Relaxed structures: Cmcm Sr2Ta2O7(010) on F-43m GaN(110)

2 cells of Sr2Ta2O7(010) on 3 of GaN(110), with [001] along [1-1-2]; the film is strained by −1.5% and −3.2% in the plane and +2.0% along its normal. The learned potential PET-MAD placed the film on the substrate, for up to three pairs of terminations. DFT then relaxed up to 6 Å on each side of the interface, with the rest of the substrate held and the rest of the film rigid, and the same atoms of each slab alone.

The interface (36 Ga, 36 N, 56 O, 16 Sr and 16 Ta atoms), relaxed in r2SCAN+rVV10:
160
Lattice="3.1795 4.4965 0 -6.359 4.4965 0 0 0 60.48" pbc="T T F"
N -3.177 3.362 7.719
N 0.003 3.362 7.719
N -3.177 7.858 7.719
Ga -1.588 2.466 7.947
Ga 1.592 2.466 7.947
Ga -1.588 6.962 7.947
Ga 0.002 0.015 9.276
Ga -3.177 4.512 9.276
Ga 0.002 4.512 9.276
N -4.768 5.612 9.316
N -1.588 5.612 9.316
N 1.591 5.612 9.316
Ga -1.589 2.258 10.928
Ga 1.591 2.258 10.928
N -3.179 3.382 10.901
N 0.001 3.382 10.901
Ga -1.589 6.754 10.928
N -3.179 7.878 10.901
Ga 0 0 12.494
N -1.59 1.124 12.494
Ga -3.179 4.497 12.494
Ga 0 4.497 12.494
N -4.769 5.621 12.494
N -1.59 5.621 12.494
Ga -1.59 2.248 14.084
Ga 1.59 2.248 14.084
N -3.179 3.372 14.084
N 0 3.372 14.084
Ga -1.59 6.745 14.084
N -3.179 7.869 14.084
Ga 0 0 15.674
N -1.59 1.124 15.674
Ga -3.179 4.497 15.674
Ga 0 4.497 15.674
N -4.769 5.621 15.674
N -1.59 5.621 15.674
Ga -1.59 2.248 17.263
Ga 1.59 2.248 17.263
N -3.179 3.372 17.263
N 0 3.372 17.263
Ga -1.59 6.745 17.263
N -3.179 7.869 17.263
Ga 0 0 18.853
N -1.59 1.124 18.853
Ga -3.179 4.497 18.853
Ga 0 4.497 18.853
N -4.769 5.621 18.853
N -1.59 5.621 18.853
Ga -1.585 2.244 20.431
N -3.177 3.365 20.424
N 0.002 3.365 20.435
Ga -1.593 6.749 20.433
Ga -4.765 6.739 20.46
N -3.179 7.876 20.465
N -1.581 1.122 22.008
Ga -3.18 4.506 21.982
Ga 0.006 4.505 21.994
N -1.591 5.624 22.006
Ga -6.354 4.494 22.078
N -4.765 5.63 22.061
Ga -1.564 2.267 23.586
N -3.181 3.333 23.557
N 0.031 3.356 23.615
Ga -1.615 6.768 23.628
Ga -4.75 6.73 23.721
N -3.19 7.885 23.718
Ga -3.173 4.65 24.923
Ga 0.017 4.763 24.92
N -1.602 5.575 25.123
N -1.582 1.176 25.153
Ga -0.004 0.123 25.288
N -4.73 5.572 25.284
O 2.983 4.494 27.274
Sr -1.313 2.425 27.353
O -3.715 2.764 27.469
O -1.77 4.716 27.882
O 0.963 2.704 27.974
Sr -4.227 5.05 28.072
Ta 2.085 3.837 28.816
Ta -1.048 6.106 28.799
O 0.818 5.343 29.053
O -2.808 7.008 29.134
O 0.059 0.523 30.321
O -3.515 2.978 30.395
O 1.426 3.052 30.641
O -1.571 5.131 30.624
Ta 0.62 1.695 31.704
Ta -2.568 3.948 31.704
Sr 0.611 5.094 31.821
Sr -2.564 7.313 31.764
O -1.049 2.708 31.892
O -4.1 5.15 31.963
O -0.174 0.573 33.233
O -3.354 2.822 33.233
O 1.412 2.824 33.234
O -1.768 5.072 33.234
O 0.617 5.071 34.519
O -2.562 7.319 34.519
Sr -0.972 2.824 34.711
Ta 2.208 3.948 34.749
Sr -4.152 5.072 34.711
Ta -0.971 6.197 34.749
O -0.149 0.63 35.979
O 1.389 2.769 35.98
O -3.329 2.878 35.979
O -1.791 5.017 35.98
O -0.971 2.826 37.361
O -4.151 5.074 37.361
Ta 0.618 1.702 37.651
Ta -2.562 3.95 37.651
O -0.145 0.612 38.951
O 1.38 2.792 38.953
O -3.325 2.86 38.951
O -1.799 5.04 38.953
Sr 0.618 5.075 39.199
Sr -2.562 7.323 39.199
Sr 0.617 1.7 41.131
Sr -2.562 3.948 41.131
O -1.799 1.666 41.384
O -4.978 3.915 41.384
O -0.145 3.983 41.382
O -3.324 6.231 41.382
Ta 0.617 5.072 42.683
Ta -2.563 7.32 42.683
O 2.209 3.95 42.976
O -0.971 6.198 42.976
O -1.793 1.645 44.358
O -4.972 3.894 44.358
O -0.148 4.001 44.357
O -3.327 6.25 44.357
Ta -0.972 2.824 45.587
Sr 2.207 3.948 45.624
Ta -4.151 5.072 45.587
Sr -0.972 6.196 45.624
O 0.619 1.7 45.818
O -2.561 3.948 45.818
O -1.764 1.698 47.103
O -4.943 3.946 47.103
O -0.178 3.948 47.104
O -3.358 6.196 47.104
O 2.207 3.946 48.388
O -0.972 6.195 48.388
Sr 0.62 1.703 48.602
Sr -2.56 3.951 48.602
Ta 0.62 5.074 48.61
Ta -2.56 7.323 48.61
O -1.743 1.733 49.86
O -0.198 3.918 49.862
O -4.923 3.982 49.86
O -3.377 6.166 49.862
O 0.62 1.703 51.233
O -2.56 3.951 51.233
Ta -0.969 2.827 51.606
Ta -4.148 5.076 51.606
Sr 2.209 3.954 52.229
Sr -0.971 6.202 52.229
O -1.784 1.676 52.75
O -4.964 3.924 52.75
O -0.157 3.977 52.754
O -3.336 6.225 52.754

The strained slab of Cmcm Sr2Ta2O7(010) alone (56 O, 16 Sr and 16 Ta atoms), relaxed in r2SCAN+rVV10:
88
Lattice="3.1795 4.4965 0 -6.359 4.4965 0 0 0 38.4" pbc="T T F"
Sr -1.215 2.454 6.503
O -0.15 0.265 6.6
O -3.634 2.729 6.6
O 1.126 2.7 6.918
O -1.763 4.744 6.917
Sr -4.218 4.952 7.469
Ta 2.133 3.849 7.909
Ta -1.016 6.075 7.909
O 0.801 5.306 8.223
O -2.745 7.034 8.258
O 0.054 0.482 9.514
O -3.498 2.993 9.515
O 1.419 2.999 9.738
O -1.579 5.118 9.737
Ta 0.632 1.686 10.852
Ta -2.555 3.938 10.852
Sr 0.635 5.07 10.927
Sr -2.555 7.304 10.891
O -1.037 2.705 11.032
O -4.082 5.144 11.103
O -0.161 0.566 12.372
O -3.341 2.814 12.372
O 1.425 2.817 12.373
O -1.755 5.065 12.373
O 0.63 5.063 13.658
O -2.549 7.311 13.658
Sr -0.959 2.817 13.85
Sr -4.139 5.065 13.85
Ta 2.221 3.941 13.888
Ta -0.958 6.189 13.888
O -0.137 0.622 15.118
O 1.402 2.762 15.118
O -3.316 2.871 15.118
O -1.778 5.01 15.118
O -0.958 2.818 16.499
O -4.138 5.067 16.499
Ta 0.631 1.695 16.79
Ta -2.549 3.943 16.79
O -0.132 0.604 18.09
O 1.393 2.785 18.091
O -3.312 2.853 18.09
O -1.786 5.033 18.091
Sr 0.631 5.067 18.338
Sr -2.549 7.316 18.338
Sr 0.63 1.693 20.27
Sr -2.549 3.941 20.27
O -1.786 1.659 20.523
O -4.965 3.907 20.523
O -0.132 3.976 20.521
O -3.311 6.224 20.521
Ta 0.63 5.065 21.822
Ta -2.55 7.313 21.822
O 2.222 3.943 22.114
O -0.958 6.191 22.114
O -1.78 1.638 23.497
O -4.959 3.886 23.497
O -0.135 3.994 23.496
O -3.314 6.242 23.496
Ta -0.959 2.817 24.725
Ta -4.138 5.065 24.725
Sr 2.22 3.941 24.763
Sr -0.959 6.189 24.763
O 0.632 1.692 24.957
O -2.548 3.94 24.957
O -1.751 1.69 26.242
O -4.931 3.938 26.242
O -0.165 3.941 26.243
O -3.345 6.189 26.243
O 2.22 3.939 27.527
O -0.959 6.187 27.527
Sr 0.633 1.696 27.74
Sr -2.547 3.944 27.74
Ta 0.633 5.067 27.749
Ta -2.547 7.315 27.749
O -1.73 1.726 28.999
O -0.185 3.911 29.001
O -4.91 3.974 28.999
O -3.364 6.159 29.001
O 0.633 1.695 30.372
O -2.547 3.944 30.372
Ta -0.956 2.82 30.745
Ta -4.135 5.068 30.745
Sr 2.222 3.946 31.368
Sr -0.958 6.195 31.368
O -1.771 1.668 31.889
O -4.951 3.917 31.889
O -0.144 3.97 31.893
O -3.323 6.218 31.893
